Relaxed crystal structures

Ti3Ga2C2 (R-3m), relaxed in r2SCAN:
{"group": "R-3m", "cell": {"a": 3.078, "c": 34.057}, "sites": [["Ti", "3a", 0, 0, 0], ["Ti", "6c", 0, 0, 0.4022], ["C", "6c", 0, 0, 0.2952], ["Ga", "6c", 0, 0, 0.1345]]}

Ti3Ga2C2 (P-3m1), relaxed in r2SCAN:
{"group": "P-3m1", "cell": {"a": 3.075, "c": 11.56}, "sites": [["Ti", "1a", 0, 0, 0], ["Ti", "2d", "1/3", "2/3", 0.204], ["C", "2d", "1/3", "2/3", 0.8881], ["Ga", "2c", 0, 0, 0.3935]]}
